Relaxed structures: Fm-3m Fe3Al(111) on P63/mmc Ru(0001)

3 cells of Fe3Al(111) on 7 of Ru(0001), with [11-2] along [5-4-10]; the film is strained by +1.3% and +1.3% in the plane and −1.5% along its normal. The learned potential PET-MAD placed the film on the substrate, for up to three pairs of terminations. DFT then relaxed up to 6 Å on each side of the interface, with the rest of the substrate held and the rest of the film rigid, and the same atoms of each slab alone.

The interface (12 Al, 36 Fe and 42 Ru atoms), relaxed in r2SCAN+rVV10:
90
Lattice="-1.3496 7.0126 0 -5.3983 -4.6751 0 0 0 38.4" pbc="T T F"
Ru -5.397 -3.118 6.877
Ru -4.048 -0.78 6.877
Ru -1.349 -0.78 6.877
Ru -5.397 1.557 6.877
Ru -2.698 1.557 6.877
Ru -4.048 3.895 6.877
Ru -1.349 3.895 6.877
Ru -5.398 -1.558 8.929
Ru -2.699 -1.558 8.929
Ru -4.049 0.779 8.929
Ru -1.349 0.78 8.929
Ru -5.398 3.117 8.929
Ru -2.699 3.117 8.929
Ru -1.349 5.455 8.929
Ru -5.399 -3.118 11.08
Ru -4.049 -0.78 11.08
Ru -1.35 -0.78 11.08
Ru -5.399 1.557 11.08
Ru -2.7 1.557 11.08
Ru -4.049 3.895 11.08
Ru -1.35 3.895 11.08
Ru -5.394 -1.553 13.215
Ru -2.705 -1.564 13.22
Ru -4.052 0.779 13.216
Ru -1.363 0.783 13.216
Ru -5.401 3.106 13.216
Ru -2.698 3.116 13.221
Ru -1.356 5.46 13.22
Ru -5.401 -3.116 15.302
Ru -4.048 -0.752 15.35
Ru -1.363 -0.766 15.335
Ru -4.059 3.877 15.336
Ru -1.332 3.9 15.334
Ru -5.38 1.541 15.351
Ru -2.726 1.545 15.351
Ru -5.343 -1.606 17.407
Ru -2.736 -1.582 17.39
Ru -1.342 0.854 17.406
Ru -5.471 3.09 17.407
Ru -2.664 3.1 17.388
Ru -1.355 5.495 17.391
Ru -4.056 0.781 17.921
Fe -1.677 -0.545 19.313
Fe -4.087 3.494 19.315
Fe -0.981 4.065 19.316
Fe -3.868 -1.461 19.79
Fe -6.081 1.746 19.796
Fe -2.194 2.055 19.787
Fe -5.396 -3.113 20.505
Fe -4.045 0.782 20.55
Fe -2.698 4.677 20.909
Al -5.717 -0.836 21.632
Al -1.804 0.143 21.629
Al -4.613 3.04 21.632
Fe -3.495 -1.579 22.285
Fe -6.361 1.49 22.288
Fe -2.273 2.436 22.283
Fe -5.393 -3.113 23.149
Fe -4.041 0.781 23.159
Fe -2.689 4.677 23.301
Fe -1.791 0.021 24.049
Fe -4.505 3.108 24.05
Fe -5.819 -0.787 24.05
Al -3.587 -1.557 24.838
Al -6.286 1.56 24.838
Al -2.237 2.339 24.838
Fe -5.386 -3.116 25.656
Fe -4.037 0.78 25.656
Fe -2.687 4.676 25.656
Fe -5.836 -0.778 26.475
Fe -1.787 0.001 26.475
Fe -4.487 3.118 26.475
Fe -3.587 -1.557 27.293
Fe -6.286 1.56 27.293
Fe -2.237 2.339 27.293
Al -5.386 -3.116 28.112
Al -4.037 0.78 28.112
Al -2.687 4.676 28.112
Fe -5.836 -0.778 28.93
Fe -1.787 0.001 28.93
Fe -4.487 3.118 28.93
Fe -3.587 -1.557 29.749
Fe -6.286 1.56 29.749
Fe -2.237 2.339 29.749
Fe -5.386 -3.116 30.567
Fe -4.037 0.78 30.567
Fe -2.687 4.676 30.567
Al -5.836 -0.778 31.386
Al -1.787 0.001 31.386
Al -4.487 3.118 31.386

The strained slab of Fm-3m Fe3Al(111) alone (12 Al and 36 Fe atoms), relaxed in r2SCAN+rVV10:
48
Lattice="-1.3496 7.0126 0 -5.3983 -4.6751 0 0 0 25.6" pbc="T T F"
Fe -5.825 -0.78 6.663
Fe -1.776 -0.001 6.663
Fe -4.475 3.116 6.663
Fe -3.576 -1.559 7.563
Fe -6.275 1.558 7.563
Fe -2.227 2.337 7.563
Fe -5.377 -3.117 8.04
Fe -4.027 0.779 8.04
Fe -2.677 4.675 8.04
Al -5.828 -0.779 9.122
Al -1.779 0 9.122
Al -4.478 3.117 9.122
Fe -3.579 -1.559 9.938
Fe -6.278 1.558 9.938
Fe -2.229 2.337 9.938
Fe -5.38 -3.117 10.734
Fe -4.03 0.779 10.734
Fe -2.68 4.675 10.734
Fe -5.83 -0.779 11.569
Fe -1.781 0 11.569
Fe -4.48 3.117 11.569
Al -3.58 -1.559 12.391
Al -6.28 1.558 12.391
Al -2.231 2.337 12.391
Fe -5.38 -3.117 13.209
Fe -4.03 0.779 13.209
Fe -2.681 4.675 13.209
Fe -5.83 -0.78 14.028
Fe -1.781 -0.001 14.028
Fe -4.48 3.116 14.028
Fe -3.58 -1.559 14.846
Fe -6.28 1.558 14.846
Fe -2.231 2.337 14.846
Al -5.38 -3.117 15.665
Al -4.03 0.779 15.665
Al -2.681 4.675 15.665
Fe -5.83 -0.78 16.483
Fe -1.781 -0.001 16.483
Fe -4.48 3.116 16.483
Fe -3.58 -1.559 17.302
Fe -6.28 1.558 17.302
Fe -2.231 2.337 17.302
Fe -5.38 -3.117 18.12
Fe -4.03 0.779 18.12
Fe -2.681 4.675 18.12
Al -5.83 -0.78 18.939
Al -1.781 -0.001 18.939
Al -4.48 3.116 18.939

The interface (12 Al, 36 Fe and 42 Ru atoms), relaxed in r2SCAN+rVV10:
90
Lattice="-1.3496 7.0126 0 -5.3983 -4.6751 0 0 0 38.4" pbc="T T F"
Ru -5.397 -3.118 6.865
Ru -4.048 -0.78 6.865
Ru -1.349 -0.78 6.865
Ru -5.397 1.557 6.865
Ru -2.698 1.557 6.865
Ru -4.048 3.895 6.865
Ru -1.349 3.895 6.865
Ru -5.398 -1.558 8.917
Ru -2.699 -1.558 8.917
Ru -4.049 0.779 8.917
Ru -1.349 0.78 8.917
Ru -5.398 3.117 8.917
Ru -2.699 3.117 8.917
Ru -1.349 5.455 8.917
Ru -5.399 -3.118 11.069
Ru -4.049 -0.78 11.069
Ru -1.35 -0.78 11.069
Ru -5.399 1.557 11.069
Ru -2.7 1.557 11.069
Ru -4.049 3.895 11.069
Ru -1.35 3.895 11.069
Ru -5.418 -1.566 13.221
Ru -2.709 -1.571 13.216
Ru -4.059 0.791 13.216
Ru -1.339 0.778 13.215
Ru -5.402 3.116 13.229
Ru -2.699 3.134 13.222
Ru -1.339 5.442 13.221
Ru -4.077 -0.779 15.29
Ru -1.336 -0.804 15.29
Ru -2.686 1.581 15.289
Ru -5.373 -3.114 15.374
Ru -5.418 1.579 15.374
Ru -4.06 3.868 15.374
Ru -1.352 3.896 15.43
Ru -2.713 -1.476 17.326
Ru -3.973 0.749 17.327
Ru -1.415 0.726 17.328
Ru -5.385 -1.489 17.521
Ru -2.65 3.069 17.523
Ru -1.418 5.432 17.525
Ru -5.399 3.116 17.561
Fe -5.057 0.839 19.388
Fe -0.793 1.629 19.387
Fe -3.591 4.553 19.388
Fe -2.698 0.003 19.687
Fe -1.348 3.9 19.893
Fe -5.397 3.12 20.064
Al -4.469 -1.497 20.701
Al -3.11 2.288 20.7
Al -1.863 6.232 20.702
Fe -4.965 0.802 21.701
Fe -0.872 1.568 21.7
Fe -3.604 4.651 21.701
Fe -2.697 0.003 22.436
Fe -5.396 3.12 22.527
Fe -1.347 3.899 22.476
Fe -4.49 -1.542 23.266
Fe -3.137 2.328 23.265
Fe -1.813 6.235 23.266
Al -4.951 0.787 24.141
Al -0.893 1.563 24.142
Al -3.599 4.674 24.142
Fe -2.699 0.005 24.947
Fe -5.398 3.121 24.947
Fe -1.349 3.901 24.947
Fe -4.498 -1.554 25.766
Fe -3.149 2.342 25.766
Fe -1.799 6.238 25.766
Fe -4.948 0.784 26.584
Fe -0.9 1.563 26.584
Fe -3.599 4.68 26.584
Al -2.699 0.005 27.403
Al -5.398 3.121 27.403
Al -1.349 3.901 27.403
Fe -4.498 -1.554 28.221
Fe -3.149 2.342 28.221
Fe -1.799 6.238 28.221
Fe -4.948 0.784 29.04
Fe -0.9 1.563 29.04
Fe -3.599 4.68 29.04
Fe -2.699 0.005 29.858
Fe -5.398 3.121 29.858
Fe -1.349 3.901 29.858
Al -4.498 -1.554 30.677
Al -3.149 2.342 30.677
Al -1.799 6.238 30.677
Fe -4.948 0.784 31.495
Fe -0.9 1.563 31.495
Fe -3.599 4.68 31.495

The strained slab of Fm-3m Fe3Al(111) alone (12 Al and 36 Fe atoms), relaxed in r2SCAN+rVV10:
48
Lattice="-1.3496 7.0126 0 -5.3983 -4.6751 0 0 0 25.6" pbc="T T F"
Fe -4.952 0.782 6.783
Fe -0.904 1.561 6.783
Fe -3.603 4.678 6.783
Fe -2.701 0.002 7.548
Fe -5.4 3.119 7.548
Fe -1.352 3.898 7.548
Al -4.5 -1.556 8.1
Al -3.151 2.34 8.1
Al -1.801 6.236 8.1
Fe -4.949 0.781 9.094
Fe -0.9 1.561 9.094
Fe -3.599 4.677 9.094
Fe -2.697 0.001 9.949
Fe -5.397 3.118 9.949
Fe -1.348 3.897 9.949
Fe -4.496 -1.556 10.687
Fe -3.147 2.34 10.687
Fe -1.797 6.236 10.687
Al -4.945 0.782 11.559
Al -0.896 1.561 11.559
Al -3.596 4.678 11.559
Fe -2.696 0.003 12.391
Fe -5.396 3.12 12.391
Fe -1.347 3.899 12.391
Fe -4.496 -1.555 13.209
Fe -3.146 2.341 13.209
Fe -1.797 6.237 13.209
Fe -4.946 0.782 14.028
Fe -0.897 1.561 14.028
Fe -3.596 4.678 14.028
Al -2.696 0.003 14.846
Al -5.396 3.12 14.846
Al -1.347 3.899 14.846
Fe -4.496 -1.555 15.665
Fe -3.146 2.341 15.665
Fe -1.797 6.237 15.665
Fe -4.946 0.782 16.483
Fe -0.897 1.561 16.483
Fe -3.596 4.678 16.483
Fe -2.696 0.003 17.302
Fe -5.396 3.12 17.302
Fe -1.347 3.899 17.302
Al -4.496 -1.555 18.12
Al -3.146 2.341 18.12
Al -1.797 6.237 18.12
Fe -4.946 0.782 18.939
Fe -0.897 1.561 18.939
Fe -3.596 4.678 18.939

The interface (12 Al, 36 Fe and 42 Ru atoms), relaxed in r2SCAN+rVV10:
90
Lattice="-1.3496 7.0126 0 -5.3983 -4.6751 0 0 0 38.4" pbc="T T F"
Ru -5.397 -3.118 6.836
Ru -4.048 -0.78 6.836
Ru -1.349 -0.78 6.836
Ru -5.397 1.557 6.836
Ru -2.698 1.557 6.836
Ru -4.048 3.895 6.836
Ru -1.349 3.895 6.836
Ru -5.398 -1.558 8.888
Ru -2.699 -1.558 8.888
Ru -4.049 0.779 8.888
Ru -1.349 0.78 8.888
Ru -5.398 3.117 8.888
Ru -2.699 3.117 8.888
Ru -1.349 5.455 8.888
Ru -5.399 -3.118 11.039
Ru -4.049 -0.78 11.039
Ru -1.35 -0.78 11.039
Ru -5.399 1.557 11.039
Ru -2.7 1.557 11.039
Ru -4.049 3.895 11.039
Ru -1.35 3.895 11.039
Ru -5.423 -1.568 13.184
Ru -2.713 -1.577 13.179
Ru -4.064 0.796 13.178
Ru -1.333 0.78 13.177
Ru -5.403 3.116 13.202
Ru -2.701 3.138 13.186
Ru -1.335 5.44 13.183
Ru -4.083 -0.78 15.235
Ru -1.335 -0.804 15.232
Ru -2.683 1.583 15.238
Ru -5.362 -3.109 15.338
Ru -5.429 1.586 15.335
Ru -4.062 3.854 15.338
Ru -1.354 3.896 15.387
Ru -2.736 -1.466 17.254
Ru -1.408 0.703 17.262
Ru -3.959 0.765 17.259
Ru -5.38 -1.483 17.473
Ru -2.645 3.06 17.48
Ru -1.433 5.433 17.468
Ru -5.407 3.12 17.693
Al -5.109 0.932 19.317
Al -0.791 1.662 19.33
Al -3.669 4.493 19.318
Fe -2.728 0.011 19.615
Fe -1.38 3.938 19.876
Fe -5.454 3.148 20.273
Fe -4.526 -1.429 20.772
Fe -3.095 2.307 20.785
Fe -1.922 6.206 20.777
Fe -5.008 0.857 21.676
Fe -0.839 1.563 21.69
Fe -3.664 4.647 21.677
Al -2.722 0.023 22.316
Al -1.371 3.907 22.418
Al -5.393 3.123 22.637
Fe -4.492 -1.511 23.24
Fe -1.85 6.238 23.243
Fe -3.118 2.312 23.262
Fe -4.956 0.799 24.125
Fe -0.884 1.57 24.132
Fe -3.602 4.661 24.128
Fe -2.697 0.005 24.952
Fe -5.396 3.121 24.952
Fe -1.347 3.901 24.952
Al -4.496 -1.554 25.77
Al -3.147 2.342 25.77
Al -1.797 6.238 25.77
Fe -4.946 0.784 26.589
Fe -0.897 1.563 26.589
Fe -3.596 4.68 26.589
Fe -2.697 0.005 27.407
Fe -5.396 3.121 27.407
Fe -1.347 3.901 27.407
Fe -4.496 -1.554 28.226
Fe -3.147 2.342 28.226
Fe -1.797 6.238 28.226
Al -4.946 0.784 29.044
Al -0.897 1.563 29.044
Al -3.596 4.68 29.044
Fe -2.697 0.005 29.863
Fe -5.396 3.121 29.863
Fe -1.347 3.901 29.863
Fe -4.496 -1.554 30.681
Fe -3.147 2.342 30.681
Fe -1.797 6.238 30.681
Fe -4.946 0.784 31.5
Fe -0.897 1.563 31.5
Fe -3.596 4.68 31.5

The strained slab of Fm-3m Fe3Al(111) alone (12 Al and 36 Fe atoms), relaxed in r2SCAN+rVV10:
48
Lattice="-1.3496 7.0126 0 -5.3983 -4.6751 0 0 0 25.6" pbc="T T F"
Al -4.959 0.78 6.676
Al -0.911 1.559 6.676
Al -3.61 4.675 6.676
Fe -2.711 0.001 7.444
Fe -5.41 3.117 7.444
Fe -1.361 3.896 7.444
Fe -4.51 -1.558 8.238
Fe -3.161 2.338 8.238
Fe -1.811 6.234 8.238
Fe -4.96 0.78 9.106
Fe -0.912 1.559 9.106
Fe -3.611 4.676 9.106
Al -2.713 0.001 9.936
Al -5.412 3.118 9.936
Al -1.363 3.897 9.936
Fe -4.514 -1.557 10.709
Fe -3.164 2.339 10.709
Fe -1.815 6.235 10.709
Fe -4.962 0.78 11.56
Fe -0.914 1.56 11.56
Fe -3.613 4.676 11.56
Fe -2.711 0 12.391
Fe -5.41 3.117 12.391
Fe -1.361 3.896 12.391
Al -4.51 -1.558 13.209
Al -3.16 2.338 13.209
Al -1.811 6.234 13.209
Fe -4.96 0.78 14.028
Fe -0.911 1.559 14.028
Fe -3.61 4.675 14.028
Fe -2.711 0 14.846
Fe -5.41 3.117 14.846
Fe -1.361 3.896 14.846
Fe -4.51 -1.558 15.665
Fe -3.16 2.338 15.665
Fe -1.811 6.234 15.665
Al -4.96 0.78 16.483
Al -0.911 1.559 16.483
Al -3.61 4.675 16.483
Fe -2.711 0 17.302
Fe -5.41 3.117 17.302
Fe -1.361 3.896 17.302
Fe -4.51 -1.558 18.12
Fe -3.16 2.338 18.12
Fe -1.811 6.234 18.12
Fe -4.96 0.78 18.939
Fe -0.911 1.559 18.939
Fe -3.61 4.675 18.939
